Relaxed structures from a DFT study of In on Al's site near the interface of amorphous Al2O3 on amorphous InGaZnO4

They can include metastable forms and reference structures, such as a clean host or a free molecule. Learned potentials proposed many of the starting structures, and made any amorphous part.

A periodic cell (Al51Ga20In21O158Zn20, charge +2), relaxed in HSE06:
270
Lattice="11 0 0 0 11 0 0 0 25.6374" pbc="T T T"
O 7.567 9.474 0.233
O 0.258 9.922 0.229
Ga 8.302 3.762 0.289
In 2.588 3.974 0.474
O 5.677 7.194 0.599
Zn 6.934 0.244 0.688
Zn 3.537 0.577 0.684
Ga 5.684 5.32 1.042
O 8.986 5.34 1.049
In 9.404 9.101 1.033
In 3.578 7.537 1.054
O 1.399 7.731 1.125
O 5.838 3.253 1.162
In 10.955 6.155 1.151
O 3.834 5.408 1.31
O 3.048 2.246 1.643
O 9.081 2.7 1.606
Zn 10.989 2.915 1.606
O 3.321 9.851 1.601
O 0.388 0.982 1.724
Zn 1.446 9.673 1.818
O 0.904 4.498 2.197
O 5.804 0.322 2.357
O 8.758 10.622 2.447
O 9.626 7.568 2.509
Ga 5.776 2.151 2.558
O 6.375 5.615 2.829
Zn 8.426 5.838 2.875
Ga 10.323 0.342 3.051
O 4.293 7.746 3.053
Ga 2.814 2.078 3.436
Zn 8.826 2.914 3.493
O 0.359 9.769 3.468
In 4.244 9.935 3.47
O 1.018 6.759 3.707
O 7.129 2.129 3.811
O 4.571 2.735 3.862
Zn 4.937 4.751 3.902
Ga 10.707 8.024 3.937
Ga 1.318 4.92 3.965
In 7.33 10.972 4.098
O 2.901 0.424 4.169
O 9.291 4.603 4.236
Zn 2.843 7.171 4.199
In 6.006 7.391 4.238
O 1.639 3.06 4.411
O 10.1 1.512 4.462
O 5.978 9.453 4.471
O 3.176 5.248 4.563
O 7.88 6.982 4.964
Zn 1.567 10.243 4.975
O 2.92 8.886 5.06
Ga 5.67 2.497 5.461
O 6.106 4.308 5.484
O 8.702 10.13 5.454
Zn 0.11 3.039 5.679
O 10.6 8.198 5.738
O 6.585 1.009 5.949
O 0.82 4.976 5.887
In 8.2 5.092 5.883
O 5.049 6.904 6.08
In 9.752 0.591 6.408
In 2.759 4.13 6.371
In 8.616 8.293 6.513
O 4.103 2.418 6.572
Zn 0.232 6.607 6.689
O 0.813 10.831 6.686
In 3.848 8.361 6.835
Zn 2.688 1.025 7.036
O 9.736 2.65 7.042
O 4.14 10.456 7.218
O 1.477 2.663 7.264
Zn 5.587 5.431 7.279
O 9.333 6.371 7.344
O 1.718 7.771 7.534
In 6.329 10.848 7.586
O 7.385 4.46 7.694
O 7.056 8.877 7.78
Ga 0.798 9.369 7.836
O 3.961 4.575 8.049
O 8.402 0.475 8.061
In 7.995 2.574 8.336
Ga 4.354 2.755 8.529
O 10.115 9.139 8.605
O 6.02 1.939 8.665
In 0.135 3.063 8.822
Zn 8.404 5.597 8.939
O 4.182 8.369 8.939
O 3.292 1.208 9.055
Ga 3.852 10.28 9.09
O 5.971 6.149 9.214
O 1.962 9.834 9.287
O 10.928 1.139 9.545
Zn 2.295 7.737 9.481
O 9.253 3.809 9.629
In 6.267 8.194 9.577
O 5.646 10.383 9.726
In 9.346 10.916 9.851
Zn 1.64 0.581 10.081
Ga 9.985 7.964 10.088
Ga 4.712 5.314 10.24
O 8.335 7.11 10.21
O 1.396 3.916 10.256
O 0.539 7.063 10.274
O 4.398 3.481 10.369
Zn 6.036 1.183 10.507
O 7.986 1.356 10.56
O 3.252 6.486 10.672
Ga 2.793 3.085 11.239
O 9.762 9.43 11.268
In 8.68 2.97 11.526
In 1.433 5.64 11.497
O 2.27 1.394 11.688
O 5.449 5.902 11.946
O 3.386 9.306 11.887
Zn 7.53 6.375 11.954
Ga 4.284 7.513 11.957
O 5.923 8.48 11.951
O 5.195 1.187 12.22
O 10.513 2.55 12.377
Zn 4.984 10.302 12.412
O 8.227 4.665 12.509
O 2.749 4.331 12.579
O 10.419 1.199 12.913
Ga 9.789 8.937 13.041
Ga 1.329 1.109 13.196
O 0.252 5.68 13.217
O 8.292 7.8 13.204
Zn 4.37 4.918 13.424
O 0.543 8.246 13.363
Ga 2.327 8.989 13.38
O 3.302 7.232 13.466
O 7.779 2.123 13.572
Ga 5.912 1.976 13.673
Ga 6.684 8.443 13.803
O 5.878 3.791 13.947
In 0.03 3.887 14.046
O 1.606 10.588 14.033
Al 7.694 4.045 14.093
O 6.216 10.185 14.097
O 1.361 2.43 14.362
Al 0.559 6.868 14.484
O 9.552 9.993 14.519
In 9.221 1.112 14.876
O 9.226 3.568 14.999
O 7.47 5.566 15.047
O 3.126 9.081 15.146
O 5.768 7.581 15.239
Al 3.634 7.387 15.331
O 5.341 1.448 15.388
O 4.171 5.634 15.379
O 1.921 6.578 15.518
O 10.165 7.153 15.502
Al 6.148 10.904 15.711
Al 2.015 10.297 15.808
Al 5.863 5.69 15.883
Al 9.87 8.928 15.931
O 3.116 3.36 15.953
O 0.672 4.191 16.139
Al 2.467 4.981 16.133
Al 8.615 6.455 16.121
O 7.798 0.29 16.24
Al 1.466 2.443 16.168
O 2.288 0.911 16.374
O 10.575 1.824 16.426
O 8.245 8.259 16.354
O 0.456 9.568 16.426
Al 4.637 2.723 16.492
Al 9.798 3.469 16.771
O 5.802 4.071 16.791
O 5.517 9.699 16.816
Al 6.577 8.227 16.954
O 8.934 5.069 17.216
O 8.09 2.712 17.346
O 3.917 7.565 17.296
O 6.734 6.399 17.359
Al 7.314 4.234 17.677
O 2.713 10.041 17.689
Al 7.902 1.058 17.849
O 2.495 5.191 17.883
Al 4.191 9.207 17.874
O 4.32 1.868 17.98
O 1.55 2.527 18.106
Al 2.647 0.978 18.208
Al 0.951 9.506 18.164
Al 2.745 6.82 18.422
O 10.326 3.439 18.553
O 1.373 7.864 18.596
O 6.484 0.451 18.682
Al 10.917 1.732 18.738
Al 1.157 4.26 18.689
O 6.775 8.47 18.728
O 10.228 9.04 18.701
O 9.362 0.737 18.771
O 0.91 0.164 18.864
O 0.108 5.682 18.932
Al 7.222 6.757 19.174
Al 9.458 4.996 19.275
O 8.951 6.778 19.348
Al 10.699 7.375 19.334
O 7.477 4.695 19.361
Al 5.119 1.428 19.527
O 4.561 9.267 19.645
Al 9.485 10.252 19.726
Al 6.384 9.908 19.841
O 3.356 0.779 19.918
O 3.483 6.691 20.007
O 5.96 6.341 20.346
O 1.895 4.213 20.377
O 0.476 1.879 20.494
O 5.991 2.746 20.471
O 7.992 10.153 20.551
Al 0.985 0.158 20.77
Al 6.153 4.575 20.807
Al 4.873 7.709 20.788
O 5.58 0.288 20.923
O 2.028 9.694 20.851
O 9.776 4.664 20.994
Al 3.741 10.344 21.006
Al 2.963 5.435 21.115
O 0.1 7.413 21.055
O 10.437 10.381 21.144
Al 1.319 2.974 21.515
O 6.233 8.729 21.467
O 4.394 4.525 21.653
Al 6.61 1.616 21.834
Al 1.643 8.14 21.804
Al 0.075 5.736 21.867
O 3.635 8.314 21.999
O 1.857 6.276 22.194
Al 7.596 9.593 22.177
O 8.257 2.323 22.26
O 7.18 4.834 22.312
Al 8.848 4.164 22.418
O 2.707 2.423 22.517
O 1.018 0.435 22.569
O 0.491 3.984 22.661
O 3.865 10.911 22.788
Al 4.159 3.323 22.924
Al 10.606 10.229 22.917
O 7.013 0.092 23.038
O 9.067 9.06 23.022
O 5.607 2.335 23.143
O 9.803 5.905 23.138
Al 2.479 0.834 23.333
O 0.761 8.838 23.291
O 5.037 6.485 23.515
Al 4.159 7.953 23.63
Al 6.57 5.773 23.695
Al 9.293 7.441 23.779
Al 5.359 10.863 23.752
Al 8.689 1.702 23.877
O 9.992 0.53 24.197
O 9.313 3.525 24.196
O 7.585 7.164 24.184
O 5.381 9.149 24.241
Al 0.091 3.95 24.338
O 4.076 3.483 24.681
O 2.841 8.068 24.761
O 2.139 0.544 24.988
Al 5.72 2.645 25.029
Al 1.048 8.4 25.021
O 6.688 4.625 25.086
O 7.502 1.964 25.19
O 1.005 5.143 25.231
O 10.274 7.665 25.242
Al 6.566 8.23 25.18
O 5.199 0.819 25.255
O 0.573 2.586 25.333
Al 0.43 0.76 25.496

A periodic cell (Al51Ga20In21O158Zn20, charge +2), relaxed in HSE06:
270
Lattice="11 0 0 0 11 0 0 0 25.6374" pbc="T T T"
O 7.561 9.46 0.223
O 0.25 9.906 0.223
Ga 8.296 3.749 0.283
In 2.585 3.957 0.469
O 5.674 7.19 0.615
Zn 6.928 0.231 0.673
Zn 3.536 0.552 0.673
Ga 5.682 5.312 1.04
In 9.394 9.077 1.023
O 8.977 5.319 1.063
In 10.943 6.138 1.135
In 3.569 7.519 1.061
O 1.387 7.712 1.122
O 5.837 3.236 1.159
O 3.831 5.392 1.305
O 3.058 2.222 1.639
O 9.078 2.679 1.596
Zn 10.985 2.902 1.596
O 3.311 9.839 1.614
O 0.389 0.97 1.711
Zn 1.435 9.65 1.812
O 0.9 4.489 2.187
O 5.797 0.297 2.352
O 8.751 10.598 2.438
Ga 5.758 2.126 2.546
O 9.624 7.549 2.509
O 6.373 5.599 2.831
Zn 8.426 5.822 2.892
Ga 10.319 0.32 3.025
O 4.276 7.731 3.066
Ga 2.819 2.047 3.43
Zn 8.8 2.895 3.474
O 0.358 9.754 3.469
In 4.223 9.914 3.487
O 1.025 6.751 3.722
O 7.111 2.102 3.809
O 4.57 2.71 3.865
Zn 4.954 4.72 3.903
Ga 1.336 4.914 3.949
Ga 10.703 8.009 3.936
In 7.317 10.937 4.083
O 2.89 0.409 4.206
Zn 2.845 7.161 4.237
O 9.294 4.561 4.253
In 5.991 7.367 4.251
O 10.087 1.485 4.434
O 1.644 3.05 4.382
O 3.19 5.232 4.548
O 5.962 9.43 4.474
O 7.87 6.948 4.965
Zn 1.543 10.216 5
O 2.915 8.873 5.104
O 8.681 10.077 5.437
Ga 5.71 2.467 5.453
O 6.124 4.283 5.489
Zn 0.069 3.026 5.576
O 10.599 8.178 5.738
O 0.834 4.944 5.888
In 8.19 5.058 5.898
O 6.619 0.976 5.959
O 5.046 6.894 6.109
In 2.781 4.08 6.328
In 9.714 0.553 6.368
In 8.608 8.253 6.517
O 4.149 2.388 6.566
Zn 0.254 6.591 6.676
O 0.765 10.801 6.703
In 3.855 8.354 6.879
Zn 2.768 0.985 6.999
O 9.714 2.611 6.968
O 1.503 2.583 7.186
O 4.162 10.451 7.243
Zn 5.581 5.427 7.327
O 9.351 6.349 7.326
O 1.718 7.759 7.58
In 6.355 10.844 7.622
O 7.384 4.465 7.73
O 7.086 8.865 7.828
Ga 0.807 9.363 7.877
O 3.937 4.54 8.016
O 8.432 0.471 8.078
In 8.006 2.577 8.397
Ga 4.381 2.755 8.537
In 0.12 2.984 8.635
O 6.044 1.935 8.7
O 10.144 9.127 8.68
Zn 8.474 5.59 8.944
O 4.189 8.4 8.985
O 3.304 1.23 9.062
Ga 3.877 10.312 9.128
O 5.959 6.164 9.242
O 1.973 9.883 9.298
O 9.371 3.809 9.509
Zn 2.32 7.733 9.524
In 6.282 8.2 9.636
O 10.882 1.25 9.767
O 5.688 10.421 9.75
In 9.345 10.9 9.871
Zn 1.651 0.636 10.081
Ga 10.04 7.96 10.173
O 1.367 3.701 10.278
Ga 4.773 5.332 10.347
O 8.414 7.055 10.256
O 4.408 3.51 10.372
O 0.628 7.128 10.432
Zn 6.177 1.226 10.575
O 8.119 1.474 10.584
O 3.294 6.493 10.72
O 0.409 4.026 11.337
O 9.771 9.447 11.325
Ga 2.917 3.042 11.365
In 9.349 2.904 11.469
O 2.258 1.395 11.731
In 1.526 5.864 11.843
O 5.914 8.536 11.938
O 3.376 9.336 11.912
O 5.531 5.948 12.005
Zn 7.694 6.237 12.007
Ga 4.297 7.558 11.99
O 5.191 1.236 12.214
Zn 4.971 10.35 12.433
O 8.413 4.484 12.455
O 2.854 4.38 12.575
O 10.359 1.772 12.976
Ga 9.786 8.925 13.094
Ga 1.152 1.202 13.164
O 8.3 7.769 13.205
Zn 4.444 4.952 13.45
O 3.207 7.215 13.428
O 0.525 8.223 13.436
Ga 2.257 9.051 13.36
O 0.262 5.703 13.465
Ga 5.912 1.987 13.696
O 7.74 2.085 13.729
Ga 6.695 8.443 13.782
O 5.915 3.811 13.922
In 0.032 3.816 14.032
Al 7.752 3.98 14.046
O 1.476 10.651 13.984
O 6.224 10.187 14.085
O 1.509 2.506 14.327
O 9.526 10.007 14.537
Al 0.539 6.917 14.677
In 9.228 1.127 14.847
O 9.255 3.635 15.016
O 7.483 5.568 14.987
O 3.078 9.125 15.089
O 5.719 7.591 15.189
Al 3.634 7.426 15.324
O 5.326 1.439 15.398
O 4.168 5.656 15.365
O 1.953 6.644 15.629
O 10.144 7.215 15.657
Al 6.173 10.911 15.701
Al 5.878 5.662 15.829
Al 1.965 10.35 15.755
O 3.145 3.385 15.992
Al 9.801 8.991 16.009
Al 8.563 6.47 16.136
Al 1.498 2.475 16.153
O 0.707 4.207 16.164
Al 2.487 5 16.152
O 7.819 0.26 16.259
O 8.158 8.295 16.305
O 2.298 0.933 16.356
O 10.604 1.846 16.369
O 0.436 9.617 16.41
Al 4.649 2.713 16.501
Al 9.814 3.481 16.757
O 5.815 4.065 16.767
O 5.492 9.722 16.795
Al 6.511 8.228 16.929
O 8.918 5.069 17.222
O 8.102 2.7 17.34
O 6.736 6.405 17.306
O 3.936 7.605 17.29
Al 7.318 4.212 17.664
O 2.703 10.065 17.677
Al 7.907 1.051 17.844
O 2.522 5.204 17.903
Al 4.184 9.247 17.875
O 4.324 1.866 17.988
O 1.554 2.525 18.11
Al 0.952 9.525 18.134
Al 2.647 0.986 18.199
Al 2.747 6.848 18.4
O 10.33 3.442 18.541
O 1.366 7.886 18.576
O 10.202 9.048 18.637
O 6.486 0.453 18.685
Al 10.924 1.742 18.748
Al 1.157 4.271 18.66
O 6.733 8.461 18.708
O 9.37 0.746 18.768
O 0.903 0.164 18.867
O 0.101 5.692 18.9
Al 7.205 6.753 19.147
Al 9.451 5.008 19.242
O 7.455 4.706 19.343
O 8.937 6.79 19.319
Al 10.691 7.383 19.298
Al 5.12 1.432 19.529
O 4.551 9.287 19.646
Al 9.489 10.251 19.706
Al 6.38 9.909 19.829
O 3.349 0.79 19.921
O 3.47 6.713 19.996
O 5.949 6.347 20.335
O 1.877 4.222 20.364
O 0.47 1.874 20.501
O 5.988 2.753 20.47
O 7.995 10.135 20.531
Al 0.986 0.153 20.765
Al 6.146 4.582 20.796
Al 4.864 7.719 20.775
O 5.582 0.294 20.923
O 2.035 9.695 20.854
O 9.763 4.674 20.965
O 0.096 7.419 21.022
Al 3.74 10.36 21
Al 2.953 5.443 21.091
O 10.44 10.36 21.127
Al 1.315 2.982 21.503
O 6.224 8.734 21.46
O 4.382 4.532 21.643
Al 6.607 1.624 21.83
Al 0.062 5.741 21.837
Al 1.641 8.135 21.788
O 3.631 8.294 22.003
O 1.842 6.272 22.178
Al 7.594 9.592 22.162
O 8.257 2.324 22.253
O 7.175 4.833 22.304
Al 8.851 4.17 22.402
O 2.695 2.427 22.515
O 1.012 0.421 22.567
O 0.464 3.979 22.644
O 3.862 10.912 22.782
Al 4.151 3.328 22.917
Al 10.602 10.217 22.904
O 7.013 0.09 23.031
O 9.06 9.055 23.012
O 5.603 2.343 23.137
O 9.791 5.905 23.112
Al 2.473 0.832 23.326
O 0.752 8.821 23.283
O 5.031 6.469 23.546
Al 4.151 7.938 23.632
Al 6.568 5.761 23.693
Al 5.358 10.85 23.742
Al 9.284 7.436 23.765
Al 8.687 1.698 23.867
O 9.988 0.521 24.188
O 9.309 3.523 24.194
O 7.58 7.153 24.184
O 5.372 9.139 24.237
Al 0.089 3.935 24.326
O 4.069 3.473 24.677
O 2.836 8.06 24.767
O 2.136 0.529 24.981
Al 5.715 2.636 25.021
Al 1.042 8.385 25.012
O 6.685 4.616 25.087
O 5.197 0.807 25.245
O 7.498 1.956 25.181
O 1 5.129 25.221
O 10.265 7.648 25.232
Al 6.555 8.216 25.176
O 0.574 2.573 25.324
Al 0.426 0.745 25.483

A periodic cell (Al51Ga20In21O158Zn20, charge +1, net moment 1 μB), relaxed in HSE06:
270
Lattice="11 0 0 0 11 0 0 0 25.6374" pbc="T T T"
O 7.573 9.469 0.227
O 0.261 9.915 0.229
Ga 8.305 3.761 0.297
In 2.588 3.966 0.479
O 5.691 7.193 0.621
Zn 6.926 0.236 0.673
Zn 3.537 0.569 0.679
In 9.406 9.088 1.041
Ga 5.686 5.315 1.057
O 8.985 5.337 1.065
In 3.58 7.53 1.057
O 1.396 7.721 1.121
O 5.836 3.239 1.168
In 10.957 6.145 1.153
O 3.835 5.406 1.295
O 3.048 2.235 1.639
O 9.086 2.696 1.607
Zn 10.996 2.901 1.609
O 3.334 9.832 1.588
O 0.39 0.97 1.721
Zn 1.457 9.661 1.817
O 0.914 4.487 2.194
O 5.813 0.308 2.344
O 9.641 7.553 2.517
O 8.782 10.596 2.458
Ga 5.803 2.135 2.566
O 6.381 5.591 2.845
Zn 8.438 5.82 2.905
Ga 10.346 0.319 3.063
O 4.299 7.724 3.057
Ga 2.833 2.061 3.436
Zn 8.849 2.893 3.505
O 0.386 9.749 3.473
In 4.263 9.909 3.462
O 1.044 6.74 3.704
O 7.158 2.097 3.811
O 4.591 2.707 3.869
Zn 4.971 4.717 3.947
Ga 10.731 8.004 3.942
Ga 1.339 4.899 3.968
O 2.91 0.394 4.137
In 7.353 10.944 4.106
Zn 2.867 7.147 4.223
O 9.303 4.583 4.251
In 6.017 7.36 4.255
O 1.645 3.038 4.399
O 6.006 9.417 4.436
O 10.115 1.491 4.465
O 3.198 5.22 4.567
O 7.89 6.943 4.991
Zn 1.595 10.223 4.99
O 2.95 8.867 5.075
Ga 5.674 2.456 5.488
O 6.138 4.259 5.514
O 8.725 10.109 5.47
Zn 0.125 3.018 5.693
O 10.616 8.168 5.74
O 6.552 0.935 5.924
O 0.843 4.958 5.886
In 8.231 5.051 5.924
O 5.058 6.877 6.096
In 9.76 0.586 6.428
In 2.774 4.103 6.384
In 8.637 8.269 6.536
O 4.107 2.385 6.58
Zn 0.26 6.588 6.704
O 0.825 10.807 6.689
In 3.869 8.345 6.863
O 9.726 2.642 7.034
Zn 2.698 1.001 7.072
O 1.477 2.63 7.25
O 4.15 10.436 7.242
Zn 5.617 5.42 7.328
O 9.372 6.347 7.36
O 1.739 7.755 7.544
In 6.349 10.839 7.616
O 7.413 4.456 7.742
O 7.07 8.855 7.8
Ga 0.812 9.353 7.851
O 3.982 4.547 8.038
O 8.411 0.463 8.074
In 8.04 2.575 8.436
Ga 4.375 2.746 8.551
O 10.126 9.116 8.606
O 6.045 1.929 8.655
In 0.175 3.058 8.845
Zn 8.499 5.546 8.981
O 4.201 8.361 8.966
O 3.313 1.196 9.071
Ga 3.875 10.267 9.121
O 5.953 6.138 9.245
O 1.975 9.818 9.293
O 10.949 1.113 9.522
Zn 2.309 7.716 9.501
In 6.29 8.172 9.611
O 9.334 3.792 9.656
O 5.676 10.39 9.742
In 9.357 10.906 9.865
Zn 1.657 0.559 10.097
O 1.557 3.957 10.119
Ga 9.993 7.946 10.098
O 8.353 7.074 10.222
Ga 4.728 5.3 10.301
O 0.544 7.041 10.27
O 4.435 3.464 10.39
Zn 6.083 1.211 10.52
O 8.035 1.405 10.544
O 3.255 6.472 10.7
Ga 2.805 3.054 11.241
O 9.744 9.412 11.266
In 1.415 5.58 11.48
O 2.243 1.381 11.7
In 8.962 2.805 11.684
O 3.393 9.326 11.848
O 5.917 8.489 11.938
O 5.455 5.913 11.989
Zn 7.593 6.296 11.976
Ga 4.273 7.523 11.966
O 10.942 3.066 12.108
O 5.201 1.199 12.206
Zn 4.988 10.317 12.395
O 8.241 4.569 12.49
O 2.752 4.307 12.578
O 10.191 1.104 12.879
Ga 1.054 1.193 13.08
Ga 9.777 8.97 13.056
O 0.306 5.768 13.232
O 8.296 7.787 13.195
Ga 2.314 9.085 13.341
Zn 4.351 4.92 13.431
O 0.541 8.328 13.375
O 3.281 7.289 13.471
O 7.748 2.128 13.617
Ga 5.89 1.994 13.666
Ga 6.686 8.439 13.775
O 5.856 3.805 13.972
In 0.037 3.96 14.034
O 1.601 10.697 13.958
Al 7.688 4.021 14.083
O 6.219 10.181 14.08
O 1.213 2.381 14.399
Al 0.591 6.948 14.485
O 9.494 9.965 14.56
In 9.256 1.112 14.854
O 9.241 3.574 14.997
O 7.472 5.563 15.036
O 3.102 9.142 15.123
O 5.771 7.59 15.226
Al 3.615 7.435 15.316
O 5.319 1.445 15.375
O 4.153 5.668 15.368
O 10.181 7.173 15.505
O 1.921 6.627 15.55
Al 1.977 10.375 15.719
Al 6.158 10.914 15.687
O 3.097 3.38 15.911
Al 5.85 5.694 15.855
Al 9.86 8.931 15.965
Al 2.461 5.008 16.126
Al 8.632 6.458 16.085
O 7.797 0.322 16.23
Al 1.444 2.465 16.163
O 0.67 4.22 16.16
O 2.281 0.942 16.376
O 8.239 8.235 16.375
O 0.461 9.606 16.395
O 10.556 1.83 16.515
Al 4.617 2.733 16.461
Al 9.782 3.488 16.772
O 5.78 4.08 16.773
O 5.528 9.712 16.802
Al 6.559 8.217 16.941
O 8.926 5.096 17.213
O 3.913 7.605 17.281
O 8.07 2.751 17.358
O 6.691 6.388 17.363
Al 7.288 4.278 17.663
O 2.721 10.084 17.703
Al 7.893 1.088 17.833
O 2.503 5.211 17.878
Al 4.191 9.245 17.857
O 4.317 1.896 17.966
O 1.554 2.551 18.104
Al 0.967 9.536 18.125
Al 2.644 1 18.195
Al 2.741 6.848 18.399
O 10.32 3.471 18.555
O 1.371 7.895 18.581
O 6.478 0.47 18.674
Al 10.901 1.746 18.681
Al 1.147 4.28 18.666
O 6.752 8.474 18.721
O 10.219 9.06 18.651
O 9.338 0.758 18.776
O 0.893 0.177 18.853
O 0.105 5.711 18.92
Al 7.21 6.764 19.167
Al 9.454 5.021 19.259
O 8.943 6.802 19.349
Al 10.695 7.403 19.315
O 7.463 4.724 19.357
Al 5.12 1.458 19.509
O 4.555 9.295 19.64
Al 9.483 10.264 19.702
Al 6.379 9.925 19.824
O 3.354 0.821 19.911
O 3.475 6.711 19.989
O 1.881 4.231 20.365
O 5.952 6.362 20.357
O 0.463 1.89 20.472
O 5.989 2.768 20.469
O 7.991 10.146 20.534
Al 0.973 0.174 20.75
Al 6.15 4.596 20.805
Al 4.86 7.733 20.772
O 5.576 0.312 20.912
O 2.041 9.722 20.858
O 9.768 4.685 20.981
O 0.104 7.437 21.038
Al 3.745 10.393 20.982
Al 2.954 5.45 21.096
O 10.435 10.373 21.126
Al 1.307 2.983 21.493
O 6.214 8.751 21.468
O 4.384 4.543 21.649
Al 6.604 1.634 21.829
Al 0.068 5.752 21.847
Al 1.649 8.153 21.795
O 3.624 8.286 22.004
O 1.844 6.278 22.183
Al 7.592 9.601 22.162
O 8.257 2.332 22.259
O 7.179 4.841 22.315
Al 8.854 4.178 22.412
O 2.697 2.435 22.508
O 1.004 0.449 22.557
O 0.47 3.981 22.649
O 3.862 10.919 22.776
Al 4.15 3.336 22.92
Al 10.604 10.232 22.901
O 7.004 0.096 23.027
O 9.06 9.065 23.012
O 5.606 2.356 23.138
O 9.799 5.918 23.123
Al 2.47 0.841 23.32
O 0.759 8.844 23.287
O 5.034 6.471 23.56
Al 4.155 7.939 23.632
Al 6.573 5.767 23.707
Al 5.353 10.853 23.742
Al 9.289 7.449 23.773
Al 8.691 1.71 23.875
O 9.988 0.528 24.192
O 9.312 3.532 24.199
O 7.585 7.162 24.187
O 5.374 9.143 24.243
Al 0.095 3.939 24.332
O 4.07 3.479 24.68
O 2.837 8.062 24.762
O 2.138 0.538 24.977
Al 5.717 2.644 25.027
Al 1.046 8.397 25.017
O 6.692 4.62 25.097
O 5.195 0.815 25.24
O 7.501 1.961 25.187
O 1.002 5.134 25.227
O 10.271 7.662 25.237
Al 6.563 8.225 25.183
O 0.571 2.575 25.329
Al 0.43 0.75 25.493
